Relaxed structures: Sc2CoSiN4

In Sc2CoSiN4, every N atom was replaced by P or As. Each began in the structure of Sc2CoSiN4, and the atoms and the lattice relaxed within its symmetry.

Sc2CoSiN4 (P-6m2), spin-polarized, relaxed in PBEsol (VASP):
{"group": "P-6m2", "cell": {"a": 3.24, "c": 9.91}, "sites": [["Co", "1f", "2/3", "1/3", 0.5], ["N", "1a", 0, 0, 0], ["N", "1d", "1/3", "2/3", 0.5], ["N", "2i", "2/3", "1/3", 0.1898], ["Sc", "2h", "1/3", "2/3", 0.2749], ["Si", "1e", "2/3", "1/3", 0]]}
